Relaxed surfaces of Pd8Pt2Ga (C2/m)

Miller indices refer to the conventional cell with roughly a = 14.2 Å, b = 4.0 Å, c = 6.2 Å, beta = 105.1°. A slab's termination, or an adsorbate's site, needn't be the most stable one. Unless it was free, the lattice is the bulk crystal's, which may come from another functional.

A (51-1) slab (4 Ga, 32 Pd and 8 Pt atoms), relaxed in RPBE:
44
Lattice="7.3985 0 0 0.4834 10.1334 0 0 0 21.2027" pbc="T T F"
Pd 2.731 3.395 7.138
Pd 7.405 4.336 7.137
Pd 2.198 6.165 7.135
Pd 6.877 7.063 7.086
Pd 4.257 7.999 7.112
Pt 3.254 0.633 7.227
Pd 0.583 1.541 7.218
Pd 5.325 2.472 7.159
Pd 1.617 8.927 7.191
Pt 6.331 9.842 7.246
Ga 4.826 5.203 7.266
Pd 3.195 4.933 9.402
Pd 0.582 5.868 9.416
Pd 5.28 6.76 9.384
Ga 2.646 7.681 9.373
Pd 1.563 0.291 9.538
Pt 3.692 2.124 9.506
Pt 1.088 3.094 9.464
Pd 5.84 3.988 9.458
Pd 7.418 8.596 9.456
Pd 4.675 9.469 9.49
Pd 6.346 1.216 9.555
Pd 3.683 6.464 11.647
Pd 4.189 3.692 11.744
Pt 1.542 4.586 11.739
Pt 6.337 5.556 11.697
Pd 1.067 7.389 11.665
Pd 5.837 8.344 11.713
Pd 3.094 9.218 11.747
Pd 4.749 0.92 11.819
Pd 2.048 1.812 11.786
Pd 6.833 2.747 11.801
Ga 7.866 10.132 11.83
Ga 5.202 2.478 13.937
Pd 4.704 5.208 14.044
Pd 2.047 6.139 13.985
Pt 6.775 7.048 13.975
Pt 4.181 7.972 13.956
Pd 1.497 8.886 14.012
Pd 3.151 0.617 14.117
Pd 0.432 1.515 14.068
Pd 2.624 3.344 14.066
Pd 7.297 4.285 14.065
Pd 6.255 9.814 14.091

A (51-1) slab with CO2H added as an adsorbate (1 C, 4 Ga, 1 H, 2 O, 32 Pd and 8 Pt atoms), relaxed in RPBE with the first 22 atoms held:
48
Lattice="7.3985 0 0 0.4834 10.1334 0 0 0 21.2027" pbc="T T F"
Pd 6.877 7.063 5.836
Pd 5.325 2.472 5.909
Pd 2.731 3.395 5.888
Pd 7.405 4.336 5.887
Pd 2.198 6.165 5.885
Pd 4.257 7.999 5.862
Pd 1.617 8.927 5.941
Pt 3.254 0.633 5.977
Pd 0.583 1.541 5.968
Ga 4.826 5.203 6.016
Pt 6.331 9.842 5.996
Pd 5.28 6.76 8.134
Ga 2.646 7.681 8.123
Pt 1.088 3.094 8.214
Pd 5.84 3.988 8.208
Pd 3.195 4.933 8.152
Pd 0.582 5.868 8.166
Pd 7.418 8.596 8.206
Pd 4.675 9.469 8.24
Pd 1.563 0.291 8.288
Pd 6.346 1.216 8.305
Pt 3.692 2.124 8.256
Pd 3.666 6.472 10.386
Pd 1.041 7.385 10.436
Pd 2.033 1.822 10.529
Pd 6.816 2.775 10.547
Pd 4.177 3.7 10.489
Pt 1.532 4.598 10.485
Pt 6.327 5.592 10.483
Pd 5.83 8.343 10.503
Pd 3.084 9.219 10.473
Ga 7.351 0.018 10.563
Pd 4.76 0.914 10.597
Ga 5.176 2.507 12.687
Pd 2.045 6.158 12.74
Pt 4.109 8 12.683
Pd 1.465 8.947 12.707
Pd 0.396 1.564 12.813
Pd 2.592 3.372 12.817
Pd 7.278 4.326 12.81
Pd 4.675 5.222 12.775
Pd 3.079 0.652 12.854
Pt 6.761 7.088 12.898
Pd 6.175 9.9 12.92
C 6.799 7.729 14.774
O 6.595 8.918 15.061
H 7.178 5.983 15.372
O 7.036 6.86 15.783

A (51-1) slab with CO2H added as an adsorbate (1 C, 4 Ga, 1 H, 2 O, 32 Pd and 8 Pt atoms), relaxed in RPBE with the first 22 atoms held:
48
Lattice="7.3985 0 0 0.4834 10.1334 0 0 0 21.2027" pbc="T T F"
Pd 6.877 7.063 5.836
Pd 5.325 2.472 5.909
Pd 2.731 3.395 5.888
Pd 7.405 4.336 5.887
Pd 2.198 6.165 5.885
Pd 4.257 7.999 5.862
Pd 1.617 8.927 5.941
Pt 3.254 0.633 5.977
Pd 0.583 1.541 5.968
Ga 4.826 5.203 6.016
Pt 6.331 9.842 5.996
Pd 5.28 6.76 8.134
Ga 2.646 7.681 8.123
Pt 1.088 3.094 8.214
Pd 5.84 3.988 8.208
Pd 3.195 4.933 8.152
Pd 0.582 5.868 8.166
Pd 7.418 8.596 8.206
Pd 4.675 9.469 8.24
Pd 1.563 0.291 8.288
Pd 6.346 1.216 8.305
Pt 3.692 2.124 8.256
Pt 6.329 5.554 10.447
Pd 3.676 6.475 10.423
Pd 1.054 7.41 10.423
Pd 2.045 1.81 10.535
Pd 6.832 2.747 10.549
Pd 4.184 3.691 10.487
Pt 1.538 4.596 10.474
Pd 5.794 8.327 10.493
Pd 3.105 9.213 10.513
Pd 4.751 0.918 10.56
Ga 7.873 10.116 10.597
Ga 5.202 2.49 12.683
Pd 2.033 6.121 12.722
Pt 6.787 7.055 12.732
Pd 0.431 1.536 12.822
Pd 2.606 3.37 12.807
Pd 7.296 4.296 12.811
Pd 4.704 5.193 12.779
Pd 1.503 8.894 12.789
Pd 6.271 9.837 12.835
Pd 3.166 0.674 12.852
Pt 4.173 7.984 12.886
C 3.772 8.081 14.844
H 5.526 7.436 15.156
O 2.689 8.461 15.266
O 4.753 7.707 15.7

A (51-1) slab with CO2H added as an adsorbate (1 C, 4 Ga, 1 H, 2 O, 32 Pd and 8 Pt atoms), relaxed in RPBE with the first 22 atoms held:
48
Lattice="7.3985 0 0 0.4834 10.1334 0 0 0 21.2027" pbc="T T F"
Pd 6.877 7.063 5.836
Pd 5.325 2.472 5.909
Pd 2.731 3.395 5.888
Pd 7.405 4.336 5.887
Pd 2.198 6.165 5.885
Pd 4.257 7.999 5.862
Pd 1.617 8.927 5.941
Pt 3.254 0.633 5.977
Pd 0.583 1.541 5.968
Ga 4.826 5.203 6.016
Pt 6.331 9.842 5.996
Pd 5.28 6.76 8.134
Ga 2.646 7.681 8.123
Pt 1.088 3.094 8.214
Pd 5.84 3.988 8.208
Pd 3.195 4.933 8.152
Pd 0.582 5.868 8.166
Pd 7.418 8.596 8.206
Pd 4.675 9.469 8.24
Pd 1.563 0.291 8.288
Pd 6.346 1.216 8.305
Pt 3.692 2.124 8.256
Pd 3.669 6.479 10.387
Pd 2.03 1.819 10.535
Pd 4.177 3.704 10.487
Pt 1.532 4.594 10.482
Pt 6.332 5.582 10.471
Pd 1.037 7.389 10.451
Pd 5.832 8.331 10.502
Pd 3.082 9.214 10.49
Ga 7.366 0.002 10.567
Pd 4.731 0.926 10.555
Pd 6.816 2.761 10.554
Ga 5.184 2.5 12.683
Pd 2.059 6.168 12.733
Pt 4.152 8.009 12.706
Pd 0.421 1.551 12.824
Pd 2.605 3.373 12.814
Pd 7.297 4.314 12.801
Pd 4.691 5.22 12.76
Pd 1.483 8.934 12.754
Pd 6.233 9.88 12.822
Pd 3.127 0.652 12.859
Pt 6.774 7.093 12.945
C 6.571 7.165 14.949
H 1.012 6.698 15.078
O 5.511 7.434 15.478
O 7.671 6.887 15.696

A (51-1) slab with CO2H added as an adsorbate (1 C, 4 Ga, 1 H, 2 O, 32 Pd and 8 Pt atoms), relaxed in RPBE with the first 22 atoms held:
48
Lattice="7.3985 0 0 0.4834 10.1334 0 0 0 21.2027" pbc="T T F"
Pd 6.877 7.063 5.836
Pd 5.325 2.472 5.909
Pd 2.731 3.395 5.888
Pd 7.405 4.336 5.887
Pd 2.198 6.165 5.885
Pd 4.257 7.999 5.862
Pd 1.617 8.927 5.941
Pt 3.254 0.633 5.977
Pd 0.583 1.541 5.968
Ga 4.826 5.203 6.016
Pt 6.331 9.842 5.996
Pd 5.28 6.76 8.134
Ga 2.646 7.681 8.123
Pt 1.088 3.094 8.214
Pd 5.84 3.988 8.208
Pd 3.195 4.933 8.152
Pd 0.582 5.868 8.166
Pd 7.418 8.596 8.206
Pd 4.675 9.469 8.24
Pd 1.563 0.291 8.288
Pd 6.346 1.216 8.305
Pt 3.692 2.124 8.256
Pd 3.671 6.459 10.387
Pd 1.058 7.381 10.416
Pd 2.037 1.813 10.52
Pd 6.813 2.762 10.538
Pd 4.178 3.689 10.485
Pt 1.528 4.586 10.484
Pt 6.331 5.598 10.5
Pd 5.841 8.341 10.509
Pd 3.085 9.208 10.471
Ga 7.352 0.004 10.562
Pd 4.761 0.897 10.591
Ga 5.163 2.477 12.679
Pd 2.027 6.126 12.723
Pt 4.116 7.967 12.679
Pd 1.453 8.905 12.7
Pd 3.073 0.619 12.843
Pd 0.406 1.518 12.794
Pd 2.575 3.335 12.814
Pd 7.26 4.253 12.811
Pd 4.644 5.169 12.786
Pt 6.729 6.996 12.811
Pd 6.171 9.891 12.923
O 6.893 7.255 14.937
O 6.513 9.523 15.075
C 6.735 8.372 15.539
H 6.813 8.293 16.643

A (51-1) slab with CO2H added as an adsorbate (1 C, 4 Ga, 1 H, 2 O, 32 Pd and 8 Pt atoms), relaxed in RPBE with the first 22 atoms held:
48
Lattice="7.3985 0 0 0.4834 10.1334 0 0 0 21.2027" pbc="T T F"
Pd 6.877 7.063 5.836
Pd 5.325 2.472 5.909
Pd 2.731 3.395 5.888
Pd 7.405 4.336 5.887
Pd 2.198 6.165 5.885
Pd 4.257 7.999 5.862
Pd 1.617 8.927 5.941
Pt 3.254 0.633 5.977
Pd 0.583 1.541 5.968
Ga 4.826 5.203 6.016
Pt 6.331 9.842 5.996
Pd 5.28 6.76 8.134
Ga 2.646 7.681 8.123
Pt 1.088 3.094 8.214
Pd 5.84 3.988 8.208
Pd 3.195 4.933 8.152
Pd 0.582 5.868 8.166
Pd 7.418 8.596 8.206
Pd 4.675 9.469 8.24
Pd 1.563 0.291 8.288
Pd 6.346 1.216 8.305
Pt 3.692 2.124 8.256
Pt 6.331 5.556 10.433
Pd 3.663 6.473 10.375
Pd 1.051 7.384 10.413
Pd 2.044 1.83 10.53
Pd 4.185 3.687 10.514
Pt 1.553 4.571 10.518
Pd 5.818 8.349 10.457
Pd 3.073 9.219 10.481
Ga 7.361 0.004 10.566
Pd 4.739 0.938 10.59
Pd 6.812 2.757 10.554
Pd 4.67 5.262 12.731
Pd 2.015 6.166 12.734
Pt 6.746 7.066 12.724
Pt 4.142 7.995 12.699
Pd 3.088 0.593 12.826
Pd 0.389 1.501 12.784
Pd 7.247 4.316 12.793
Pd 1.453 8.887 12.75
Pd 6.219 9.81 12.835
Ga 5.19 2.477 12.856
Pd 2.577 3.373 12.88
O 5.042 2.534 14.945
O 2.858 3.231 15.031
C 3.964 2.882 15.535
H 4.006 2.877 16.643

A (51-1) slab with CO2H added as an adsorbate (1 C, 4 Ga, 1 H, 2 O, 32 Pd and 8 Pt atoms), relaxed in RPBE with the first 22 atoms held:
48
Lattice="7.3985 0 0 0.4834 10.1334 0 0 0 21.2027" pbc="T T F"
Pd 6.877 7.063 5.836
Pd 5.325 2.472 5.909
Pd 2.731 3.395 5.888
Pd 7.405 4.336 5.887
Pd 2.198 6.165 5.885
Pd 4.257 7.999 5.862
Pd 1.617 8.927 5.941
Pt 3.254 0.633 5.977
Pd 0.583 1.541 5.968
Ga 4.826 5.203 6.016
Pt 6.331 9.842 5.996
Pd 5.28 6.76 8.134
Ga 2.646 7.681 8.123
Pt 1.088 3.094 8.214
Pd 5.84 3.988 8.208
Pd 3.195 4.933 8.152
Pd 0.582 5.868 8.166
Pd 7.418 8.596 8.206
Pd 4.675 9.469 8.24
Pd 1.563 0.291 8.288
Pd 6.346 1.216 8.305
Pt 3.692 2.124 8.256
Pd 3.678 6.466 10.387
Pd 1.064 7.387 10.405
Pd 2.046 1.829 10.543
Pd 4.16 3.692 10.52
Pt 1.538 4.58 10.499
Pt 6.343 5.534 10.487
Pd 5.829 8.336 10.454
Pd 3.082 9.221 10.489
Ga 7.369 0.006 10.563
Pd 4.738 0.916 10.561
Pd 6.815 2.773 10.553
Ga 5.177 2.459 12.656
Pd 2.028 6.158 12.709
Pt 6.753 7.075 12.716
Pt 4.15 7.988 12.7
Pd 1.469 8.888 12.746
Pd 0.39 1.486 12.778
Pd 4.673 5.25 12.782
Pd 6.222 9.81 12.836
Pd 3.125 0.603 12.86
Pd 2.619 3.352 12.893
Pd 7.267 4.291 12.895
O 2.348 3.414 15.053
O 7.564 4.149 15.055
C 1.259 3.788 15.588
H 1.263 3.796 16.699

A (51-1) slab (5 Ga, 40 Pd and 10 Pt atoms), relaxed in r2SCAN:
55
Lattice="7.2751 0 0 0.4746 9.9572 0 0 0 23.3428" pbc="T T F"
Pd 5.243 2.445 7.148
Pd 2.697 3.361 7.138
Pd 6.749 6.937 7.113
Pd 4.176 7.848 7.133
Pt 3.2 0.633 7.205
Pd 0.585 1.523 7.191
Pd 7.284 4.272 7.152
Pd 2.152 6.063 7.169
Pd 1.583 8.766 7.188
Pt 6.224 9.669 7.231
Ga 4.738 5.12 7.291
Ga 2.598 7.55 9.344
Pt 1.066 3.049 9.414
Pd 5.737 3.93 9.43
Pd 3.137 4.856 9.407
Pd 0.566 5.778 9.407
Pd 5.173 6.65 9.382
Pd 7.288 8.447 9.431
Pd 4.609 9.308 9.447
Pd 1.545 0.278 9.467
Pd 6.252 1.202 9.482
Pt 3.642 2.096 9.451
Pd 3.619 6.352 11.644
Pd 1.047 7.272 11.621
Pd 3.061 9.047 11.642
Ga 0 0 11.671
Pd 4.689 0.91 11.7
Pd 2.015 1.78 11.67
Pd 6.703 2.685 11.721
Pd 4.13 3.605 11.698
Pt 1.517 4.496 11.686
Pt 6.232 5.461 11.656
Pd 5.735 8.177 11.673
Pd 3.14 0.649 13.896
Pd 0.462 1.51 13.912
Pd 7.183 4.179 13.936
Pd 4.612 5.102 13.936
Pd 2.013 6.027 13.913
Pt 6.684 6.909 13.929
Pt 4.108 7.861 13.892
Pd 1.497 8.755 13.86
Pd 6.205 9.679 13.875
Ga 5.152 2.407 13.999
Pd 2.576 3.307 13.961
Pt 1.526 0.288 16.112
Ga 3.012 4.837 16.052
Pt 4.55 9.324 16.137
Pd 6.167 1.191 16.155
Pd 3.574 2.11 16.21
Pd 1.001 3.02 16.23
Pd 5.598 3.894 16.173
Pd 0.466 5.685 16.191
Pd 5.052 6.596 16.205
Pd 2.506 7.513 16.195
Pd 7.165 8.434 16.151

A (112) slab (5 Ga, 40 Pd and 10 Pt atoms), relaxed in r2SCAN:
55
Lattice="7.3042 0 0 -0.5773 9.9305 0 0 0 23.379" pbc="T T F"
Pd 1.046 1.251 7.147
Pd -0.021 8.441 7.144
Pd 5.743 0.357 7.168
Pd 3.683 2.137 7.197
Pd 1.526 3.944 7.177
Pd 4.151 4.848 7.188
Pd 6.722 5.716 7.17
Pt 2.03 6.652 7.228
Pd 4.642 7.531 7.209
Ga 6.258 3.028 7.309
Pt 2.576 9.329 7.265
Pd 6.791 1.577 9.387
Pd 4.712 3.383 9.425
Pd -0.019 4.29 9.409
Ga 5.207 6.067 9.363
Pd 5.696 8.751 9.441
Pt 0.987 9.675 9.429
Pd 4.207 0.607 9.508
Pt 2.122 2.427 9.465
Pd 2.628 5.143 9.471
Pd 0.479 6.965 9.458
Pd 3.156 7.836 9.524
Pd 5.74 4.621 11.626
Pd 0.013 0.056 11.666
Pd 2.664 0.937 11.729
Pd 5.216 1.869 11.687
Pt 0.509 2.773 11.65
Pt 1.072 5.467 11.729
Pd 3.669 6.371 11.692
Pd 6.221 7.303 11.65
Pd 1.568 8.184 11.713
Ga 4.154 9.085 11.689
Pd 3.145 3.62 11.753
Pd 5.729 0.405 13.855
Pd 1.102 1.275 13.921
Pd 6.257 3.097 13.908
Pt 6.763 5.813 13.914
Pd 4.678 7.633 13.871
Pd 2.612 9.419 13.938
Ga 3.678 2.173 14.016
Pd 1.6 3.95 13.97
Pd 4.173 4.858 13.954
Pd 2.094 6.663 13.992
Pt 0.017 8.496 13.95
Ga 2.627 5.212 16.07
Pt 5.731 8.842 16.114
Pd 4.243 0.709 16.17
Pt 6.855 1.588 16.151
Pd 2.163 2.524 16.209
Pd 4.734 3.392 16.191
Pd 0.055 4.297 16.202
Pd 5.202 6.104 16.182
Pd 0.535 6.99 16.232
Pd 3.142 7.883 16.211
Pd 1.025 9.729 16.235

A (111) slab (8 Ga, 64 Pd and 16 Pt atoms), relaxed in r2SCAN:
88
Lattice="7.3042 0 0 0.9456 14.5194 0 0 0 26.595" pbc="T T F"
Ga 0.031 0.203 7.435
Pd 2.559 0.874 7.528
Pd 3.128 8.19 7.589
Pd 5.211 1.727 7.746
Pd 5.688 9.038 7.892
Pd 0.473 2.622 8.022
Pd 0.947 9.894 8.054
Pt 3.085 3.437 8.323
Pt 3.555 10.726 8.331
Pd 5.686 4.269 8.54
Pd 6.182 11.572 8.515
Pd 1.505 12.513 8.59
Pd 1.026 5.168 8.761
Pt 3.613 5.97 9.067
Pt 4.108 13.221 9.056
Pd 6.19 6.826 9.293
Pd 6.672 14.114 9.284
Pd 1.441 7.734 9.603
Pd 1.045 0.49 9.708
Pd 3.701 1.308 9.989
Pd 4.133 8.546 10.037
Ga 6.24 2.227 10.185
Ga 6.75 9.471 10.192
Pd 1.531 3.049 10.547
Pd 2.017 10.308 10.522
Pd 4.699 11.133 10.838
Pd 4.183 3.883 10.85
Pd 7.253 12.031 11.005
Pd 6.74 4.758 11.054
Pt 2.029 5.644 11.32
Pt 2.524 12.883 11.306
Pd 5.146 13.687 11.624
Pd 4.666 6.415 11.658
Pd 6.764 0.145 11.828
Pd 7.24 7.404 11.815
Pt 2.118 0.912 12.23
Pt 2.571 8.157 12.214
Pd 4.701 1.809 12.485
Pd 5.173 9.055 12.475
Pd 7.25 2.688 12.714
Pd 7.726 9.95 12.693
Pd 3.088 10.743 13.04
Pd 2.607 3.495 13.071
Ga 5.197 4.357 13.314
Ga 5.684 11.629 13.281
Pd 0.97 12.491 13.524
Pd 0.489 5.242 13.555
Pd 3.154 6.035 13.902
Pd 3.63 13.297 13.881
Pd 5.708 6.93 14.12
Pd 6.179 14.176 14.11
Pt 0.513 0.554 14.365
Pt 1.006 7.829 14.381
Pd 3.171 1.321 14.767
Pd 3.641 8.582 14.78
Pd 6.214 9.57 14.937
Pd 5.735 2.298 14.971
Pt 1.053 3.102 15.289
Pt 1.548 10.342 15.275
Pd 4.141 11.228 15.541
Pd 3.628 3.954 15.59
Pd 6.697 12.102 15.745
Pd 6.181 4.853 15.757
Pd 2.046 12.937 16.048
Pd 1.56 5.678 16.073
Ga 4.13 6.515 16.403
Ga 4.641 13.759 16.411
Pd 6.234 0.158 16.606
Pd 6.748 7.44 16.559
Pd 1.586 0.976 16.887
Pd 2.135 8.251 16.992
Pd 4.208 1.871 17.311
Pd 4.691 9.159 17.302
Pt 6.773 2.764 17.539
Pt 7.268 10.016 17.528
Pd 2.551 10.817 17.834
Pd 2.072 3.473 18.005
Pd 4.699 4.414 18.08
Pd 5.195 11.717 18.055
Pt 7.325 5.26 18.264
Pt 7.795 12.548 18.272
Pd 2.629 6.092 18.541
Pd 3.104 13.363 18.573
Pd 5.192 6.947 18.703
Pd 5.67 14.258 18.849
Pd 7.753 7.795 19.006
Pd 0.072 0.592 19.067
Ga 2.6 1.263 19.16

A (31-1) slab (8 Ga, 64 Pd and 16 Pt atoms), relaxed in r2SCAN:
88
Lattice="8.288 0 0 3.7529 13.8254 0 0 0 25.678" pbc="T T F"
Ga 0.21 0.071 7.465
Pd 8.436 2.679 7.568
Pd 8.437 5.477 7.698
Pd 6.193 9.626 7.711
Pd 6.038 12.404 7.709
Pd 2.412 1.305 7.927
Pd 8.457 8.247 7.923
Pd 2.404 4.047 8.189
Pd 8.434 10.996 8.186
Pt 2.346 6.788 8.5
Pt 8.348 13.69 8.493
Pt 4.643 2.603 8.712
Pt 10.684 9.515 8.723
Pd 10.714 12.297 8.792
Pd 4.639 5.353 8.934
Pd 6.88 1.17 9.12
Pd 4.61 8.06 9.148
Pd 6.922 3.928 9.402
Pd 4.612 10.828 9.464
Pd 6.929 6.733 9.623
Pd 4.693 13.623 9.806
Ga 0.968 2.522 9.983
Ga 7.015 9.41 10.027
Pd 9.217 5.215 10.28
Pd 6.974 12.095 10.289
Pd 3.194 1.102 10.546
Pd 9.184 8.021 10.53
Pd 3.189 3.85 10.787
Pd 9.263 10.78 10.783
Pd 3.233 6.558 11.081
Pd 9.284 13.48 11.056
Pt 5.51 2.418 11.281
Pt 3.236 9.305 11.318
Pt 5.586 5.161 11.501
Pt 3.3 12.061 11.563
Pd 7.833 0.989 11.799
Pd 5.58 7.897 11.754
Pd 7.86 3.706 12.029
Pd 5.581 10.608 12.045
Pd 7.877 6.437 12.321
Pd 5.638 13.325 12.37
Pd 1.818 2.315 12.548
Pd 7.859 9.253 12.554
Ga 1.833 5.04 12.844
Ga 7.889 11.963 12.834
Pd 4.151 0.863 13.13
Pd 10.151 7.75 13.124
Pd 4.084 3.679 13.308
Pd 10.133 10.566 13.357
Pd 4.141 6.396 13.633
Pd 10.15 13.297 13.649
Pd 6.424 2.19 13.879
Pd 4.142 9.106 13.924
Pt 6.422 4.942 14.115
Pt 4.137 11.843 14.178
Pt 0.46 0.76 14.397
Pt 6.487 7.698 14.36
Pd 8.727 3.524 14.622
Pd 6.489 10.446 14.597
Pd 8.747 6.224 14.895
Pd 6.533 13.153 14.891
Pd 2.775 2.076 15.132
Pd 8.826 8.982 15.148
Pd 2.748 4.908 15.389
Pd 8.793 11.789 15.398
Ga 5.001 0.656 15.695
Ga 2.707 7.593 15.651
Pd 5.029 3.38 15.872
Pd 2.793 10.271 16.055
Pd 5.11 6.176 16.214
Pd 11.089 13.075 16.276
Pd 5.112 8.944 16.53
Pd 7.377 2.008 16.558
Pd 5.083 11.65 16.744
Pd 7.296 4.706 16.886
Pt 1.326 0.575 16.966
Pt 7.327 7.488 16.955
Pt 1.375 3.313 17.185
Pt 7.376 10.215 17.178
Pd 9.576 6.008 17.492
Pd 7.318 12.957 17.489
Pd 3.557 1.874 17.751
Pd 9.553 8.756 17.755
Pd 3.684 4.599 17.969
Pd 3.53 7.378 17.967
Pd 9.573 11.526 17.98
Pd 5.821 0.499 18.11
Ga 5.759 3.107 18.213
